Relaxed structures: R-3m RbDyO2(10-14) on I4/m Ga2Te5(121)

5 cells of RbDyO2(10-14) on 2 of Ga2Te5(121), with [04-4-1] along [10-1]; the film is strained by +3.4% and +1.7% in the plane and −1.3% along its normal. The learned potential PET-MAD placed the film on the substrate, for up to three pairs of terminations. DFT then relaxed up to 6 Å on each side of the interface, with the rest of the substrate held and the rest of the film rigid, and the same atoms of each slab alone.

The interface (40 Dy, 28 Ga, 80 O, 40 Rb and 70 Te atoms), relaxed in r2SCAN+rVV10:
258
Lattice="1.2965 10.4716 0 -13.2511 0 0 0 0 56" pbc="T T F"
Te -9.14 6.015 7.449
Te -2.514 6.015 7.449
Te -10.438 0.033 7.878
Te -3.813 0.033 7.878
Te -11.877 3.421 8.014
Te -5.251 3.421 8.014
Te -7.57 1.814 8.201
Te -0.944 1.814 8.201
Ga -6.758 5.465 8.158
Ga -0.133 5.465 8.158
Te -5.689 7.822 8.538
Te 0.937 7.822 8.538
Ga -8.348 8.168 8.693
Ga -1.722 8.168 8.693
Ga -11.157 0.232 10.348
Ga -4.531 0.232 10.348
Te -7.208 0.561 10.669
Te -0.582 0.561 10.669
Te -7.353 4.985 11.106
Te -0.727 4.985 11.106
Te -11.472 6.803 11.266
Te -4.846 6.803 11.266
Te -8.983 8.408 11.309
Te -2.358 8.408 11.309
Te -10.415 2.398 11.694
Te -3.79 2.398 11.694
Ga -6.386 2.735 12.014
Ga 0.24 2.735 12.014
Ga -8.162 5.203 13.603
Ga -1.536 5.203 13.603
Te -10.773 5.513 13.905
Te -4.148 5.513 13.905
Te -10.9 9.957 14.269
Te -4.274 9.957 14.269
Te -9.698 1.201 14.397
Te -3.073 1.201 14.397
Te -7.2 2.916 14.526
Te -0.575 2.916 14.526
Te -7.327 7.36 14.89
Te -0.702 7.36 14.89
Ga -9.938 7.67 15.192
Ga -3.313 7.67 15.192
Ga -11.715 10.138 16.78
Ga -5.089 10.138 16.78
Te -7.7 10.449 17.082
Te -1.075 10.449 17.082
Te -9.123 4.421 17.446
Te -2.498 4.421 17.446
Te -6.626 6.136 17.575
Te 0 6.136 17.575
Te -10.753 7.851 17.704
Te -4.128 7.851 17.704
Te -12.176 1.824 18.067
Te -5.551 1.824 18.067
Ga -8.162 2.135 18.369
Ga -1.536 2.135 18.369
Ga -9.938 4.602 19.958
Ga -3.313 4.602 19.958
Te -12.55 4.913 20.26
Te -5.924 4.913 20.26
Te -6.051 9.357 20.623
Te 0.575 9.357 20.623
Te -11.475 0.6 20.752
Te -4.849 0.6 20.752
Te -8.977 2.316 20.881
Te -2.351 2.316 20.881
Te -9.103 6.76 21.245
Te -2.478 6.76 21.245
Ga -11.715 7.07 21.547
Ga -5.089 7.07 21.547
Ga -6.903 9.531 23.121
Ga -0.319 9.573 23.096
Te -9.486 9.899 23.457
Te -2.891 9.906 23.453
Te -10.894 3.854 23.843
Te -4.362 3.893 23.767
Te -1.906 5.479 23.841
Te -8.376 5.553 23.991
Te -5.91 7.29 24.041
Te 0.621 7.313 23.989
Te -7.356 1.221 24.516
Te -0.732 1.208 24.517
Ga -3.397 1.632 24.714
Ga -10.012 1.585 24.836
Ga -11.624 4.054 26.417
Ga -5.034 4.211 26.392
Te -1.006 4.435 26.62
Te -7.631 4.479 26.773
Ga 0.038 6.823 26.757
Te -7.932 8.764 26.868
Te -5.547 10.309 26.867
Te 0.878 10.424 26.998
Te -1.469 8.851 27.129
Te -4.094 1.873 27.167
Te -10.821 1.741 27.305
Te -10.791 6.332 27.373
Te -4.157 6.433 27.389
Ga -6.726 6.758 28.069
O -6.944 6.783 29.862
Rb -2.483 3.671 30.061
Rb -7.085 10.171 30.203
Rb 0.393 5.769 30.325
Rb -9.986 8.033 30.291
Rb -5.4 1.565 30.367
O -4.063 8.956 30.426
O -2.468 0.638 30.521
O -12.802 2.748 30.483
O -9.851 4.776 30.522
Dy -7.663 4.569 30.643
Dy -4.518 6.788 30.623
Dy -1.772 8.976 30.649
Dy -0.225 0.607 30.702
Dy -10.586 2.665 30.689
O -11.122 0.371 30.82
O -8.175 2.424 30.81
O -5.299 4.536 30.812
O -2.334 6.627 30.819
O 0.557 8.775 30.795
O -7.538 4.619 32.797
O -4.623 6.707 32.796
O -1.694 8.793 32.828
O -0.099 0.426 32.858
O -10.437 2.502 32.854
Rb -7.499 7.651 32.926
Dy -5.171 4.415 33.032
Rb -10.413 5.536 33.049
Dy 0.636 8.608 33.048
Rb -4.57 9.712 33.026
Dy -11.01 0.232 33.057
Rb -2.976 1.378 33.062
Dy -8.1 2.302 33.074
Rb -0.1 3.459 33.053
Dy -2.248 6.51 33.065
O -8.69 0.079 33.27
O -5.8 2.186 33.282
O -2.878 4.293 33.288
O 0.037 6.38 33.283
O -10.294 8.466 33.271
O -10.956 0.165 35.343
O -8.046 2.259 35.343
O -5.137 4.353 35.343
O -2.227 6.448 35.343
O 0.682 8.542 35.343
Rb -0.544 1.048 35.576
Dy -5.717 2.093 35.575
Rb -10.885 3.142 35.576
Dy -2.807 4.187 35.575
Rb -7.976 5.236 35.576
Dy 0.102 6.281 35.575
Rb -5.066 7.331 35.576
Dy -10.239 8.376 35.575
Rb -2.157 9.425 35.576
Dy -7.33 10.47 35.575
O -3.388 1.929 35.809
O -0.478 4.024 35.809
O -10.82 6.118 35.809
O -7.91 8.212 35.809
O -5.001 10.307 35.809
O -5.654 2.004 37.864
O -2.744 4.098 37.864
O 0.165 6.192 37.864
O -10.176 8.287 37.864
O -7.267 10.381 37.864
Rb -11.402 0.792 38.097
Dy -3.325 1.837 38.096
Rb -8.493 2.886 38.097
Dy -0.415 3.932 38.096
Rb -5.583 4.981 38.097
Dy -10.757 6.026 38.096
Rb -2.674 7.075 38.097
Dy -7.847 8.12 38.096
Rb 0.236 9.169 38.097
Dy -4.937 10.214 38.096
O -0.995 1.674 38.33
O -11.337 3.768 38.33
O -8.427 5.862 38.33
O -5.518 7.957 38.33
O -2.608 10.051 38.33
O -3.261 1.748 40.385
O -0.352 3.842 40.385
O -10.694 5.937 40.385
O -7.784 8.031 40.385
O -4.875 10.126 40.385
Rb -9.01 0.537 40.618
Dy -0.932 1.582 40.617
Rb -6.1 2.631 40.618
Dy -11.274 3.676 40.617
Rb -3.191 4.725 40.618
Dy -8.364 5.77 40.617
Rb -0.281 6.82 40.618
Dy -5.455 7.865 40.617
Rb -10.623 8.914 40.618
Dy -2.545 9.959 40.617
O -11.854 1.419 40.852
O -8.944 3.513 40.852
O -6.035 5.607 40.852
O -3.125 7.701 40.852
O -0.216 9.796 40.852
O -0.869 1.493 42.906
O -11.211 3.587 42.906
O -8.301 5.681 42.906
O -5.392 7.776 42.906
O -2.482 9.87 42.906
Rb -6.618 0.281 43.139
Dy -11.791 1.326 43.139
Rb -3.708 2.376 43.139
Dy -8.881 3.421 43.139
Rb -0.798 4.47 43.139
Dy -5.972 5.515 43.139
Rb -11.14 6.564 43.139
Dy -3.062 7.609 43.139
Rb -8.231 8.659 43.139
Dy -0.153 9.704 43.139
O -9.461 1.163 43.373
O -6.552 3.257 43.373
O -3.643 5.352 43.373
O -0.733 7.446 43.373
O -11.075 9.54 43.373
O -11.73 1.243 45.438
O -8.82 3.337 45.438
O -5.911 5.431 45.438
O -3.001 7.526 45.438
O -0.092 9.62 45.438
Dy -9.427 1.107 45.692
Rb -1.265 2.055 45.683
Dy -6.518 3.201 45.692
Rb -11.607 4.15 45.683
Dy -3.608 5.296 45.692
Rb -8.697 6.244 45.683
Dy -0.699 7.39 45.692
Rb -5.788 8.338 45.683
Dy -11.04 9.484 45.692
Rb -2.878 10.433 45.683
O -7.077 0.911 45.878
O -4.167 3.006 45.878
O -1.258 5.1 45.878
O -11.599 7.194 45.878
O -8.69 9.289 45.878
O -9.323 0.965 47.944
O -6.413 3.059 47.944
O -3.504 5.153 47.944
O -0.594 7.248 47.944
O -10.936 9.342 47.944
Dy -6.951 0.732 48.036
Dy -4.041 2.826 48.036
Dy -1.132 4.92 48.036
Dy -11.473 7.015 48.036
Dy -8.564 9.109 48.036
O -4.701 0.676 48.277
O -1.792 2.77 48.277
O -12.133 4.864 48.277
O -9.224 6.959 48.277
O -6.314 9.053 48.277
Rb -12.121 1.798 48.524
Rb -9.212 3.893 48.524
Rb -6.302 5.987 48.524
Rb -3.393 8.081 48.524
Rb -0.483 10.175 48.524

The strained slab of R-3m RbDyO2(10-14) alone (40 Dy, 80 O and 40 Rb atoms), relaxed in r2SCAN+rVV10:
160
Lattice="1.2965 10.4716 0 -13.2511 0 0 0 0 32" pbc="T T F"
Rb -5.389 1.657 6.905
Rb -2.481 3.753 6.896
Rb 0.43 5.848 6.902
Rb -9.912 7.94 6.9
Rb -7.003 10.036 6.896
O -2.472 0.665 7.116
O -12.813 2.76 7.116
O -9.904 4.854 7.116
O -6.995 6.949 7.116
O -4.085 9.043 7.116
O -11.11 0.393 7.431
Dy -0.224 0.611 7.351
O -8.2 2.487 7.432
Dy -10.566 2.705 7.351
O -5.29 4.582 7.432
Dy -7.656 4.799 7.351
O -2.381 6.676 7.431
Dy -4.747 6.894 7.351
O 0.528 8.77 7.432
Dy -1.837 8.988 7.351
O -0.102 0.443 9.492
O -10.444 2.537 9.492
O -7.534 4.631 9.492
O -4.625 6.726 9.493
O -1.715 8.82 9.492
Dy -11.001 0.243 9.687
Rb -2.985 1.387 9.704
Dy -8.092 2.337 9.687
Rb -0.077 3.48 9.703
Dy -5.183 4.432 9.687
Rb -10.417 5.574 9.705
Dy -2.273 6.526 9.687
Rb -7.509 7.669 9.704
Dy 0.636 8.621 9.687
Rb -4.599 9.762 9.704
O -8.7 0.115 9.917
O -5.791 2.209 9.917
O -2.881 4.304 9.917
O 0.028 6.398 9.917
O -10.313 8.492 9.917
O -10.967 0.193 11.988
O -8.057 2.288 11.988
O -5.148 4.382 11.988
O -2.238 6.476 11.988
O 0.672 8.571 11.988
Dy -8.637 0.027 12.22
Rb -0.554 1.076 12.221
Dy -5.728 2.121 12.22
Rb -10.896 3.171 12.221
Dy -2.818 4.216 12.22
Rb -7.987 5.265 12.221
Dy 0.091 6.31 12.22
Rb -5.077 7.359 12.221
Dy -10.25 8.404 12.22
Rb -2.167 9.454 12.221
O -3.398 1.958 12.454
O -0.489 4.052 12.454
O -10.83 6.147 12.454
O -7.921 8.241 12.454
O -5.011 10.335 12.454
O -5.665 2.032 14.509
O -2.755 4.127 14.509
O 0.154 6.221 14.509
O -10.187 8.315 14.509
O -7.278 10.41 14.509
Rb -11.413 0.821 14.742
Dy -3.335 1.866 14.741
Rb -8.504 2.915 14.742
Dy -0.426 3.96 14.741
Rb -5.594 5.01 14.742
Dy -10.767 6.054 14.741
Rb -2.684 7.104 14.742
Dy -7.858 8.149 14.741
Rb 0.225 9.198 14.742
Dy -4.948 10.243 14.741
O -1.006 1.703 14.976
O -11.348 3.797 14.976
O -8.438 5.891 14.976
O -5.529 7.986 14.976
O -2.619 10.08 14.976
O -3.272 1.777 17.03
O -0.363 3.871 17.03
O -10.704 5.965 17.03
O -7.795 8.06 17.03
O -4.885 10.154 17.03
Rb -9.021 0.566 17.263
Dy -0.943 1.611 17.262
Rb -6.111 2.66 17.263
Dy -11.284 3.705 17.262
Rb -3.202 4.754 17.263
Dy -8.375 5.799 17.262
Rb -0.292 6.848 17.263
Dy -5.465 7.893 17.262
Rb -10.634 8.943 17.263
Dy -2.556 9.988 17.262
O -11.865 1.447 17.497
O -8.955 3.542 17.497
O -6.046 5.636 17.497
O -3.136 7.73 17.497
O -0.227 9.824 17.497
O -0.88 1.522 19.551
O -11.222 3.616 19.551
O -8.312 5.71 19.551
O -5.402 7.804 19.551
O -2.493 9.899 19.551
Rb -6.628 0.31 19.784
Dy -11.802 1.355 19.784
Rb -3.719 2.404 19.784
Dy -8.892 3.449 19.784
Rb -0.809 4.499 19.784
Dy -5.983 5.544 19.784
Rb -11.151 6.593 19.784
Dy -3.073 7.638 19.784
Rb -8.241 8.687 19.784
Dy -0.164 9.732 19.784
O -9.472 1.192 20.018
O -6.563 3.286 20.018
O -3.653 5.38 20.018
O -0.744 7.475 20.018
O -11.085 9.569 20.018
O -11.741 1.271 22.083
O -8.831 3.366 22.083
O -5.922 5.46 22.083
O -3.012 7.554 22.083
O -0.103 9.649 22.083
Dy -9.438 1.136 22.337
Rb -1.276 2.084 22.328
Dy -6.528 3.23 22.337
Rb -11.618 4.178 22.328
Dy -3.619 5.324 22.337
Rb -8.708 6.273 22.328
Dy -0.709 7.419 22.337
Rb -5.799 8.367 22.328
Dy -11.051 9.513 22.337
Rb -2.889 10.461 22.328
O -7.088 0.94 22.523
O -4.178 3.034 22.523
O -1.269 5.129 22.523
O -11.61 7.223 22.523
O -8.701 9.317 22.523
O -9.334 0.994 24.589
O -6.424 3.088 24.589
O -3.515 5.182 24.589
O -0.605 7.276 24.589
O -10.947 9.371 24.589
Dy -6.961 0.76 24.681
Dy -4.052 2.855 24.681
Dy -1.142 4.949 24.681
Dy -11.484 7.043 24.681
Dy -8.574 9.138 24.681
O -4.712 0.705 24.922
O -1.803 2.799 24.922
O -12.144 4.893 24.922
O -9.235 6.987 24.922
O -6.325 9.082 24.922
Rb -12.132 1.827 25.169
Rb -9.223 3.921 25.169
Rb -6.313 6.016 25.169
Rb -3.403 8.11 25.169
Rb -0.494 10.204 25.169
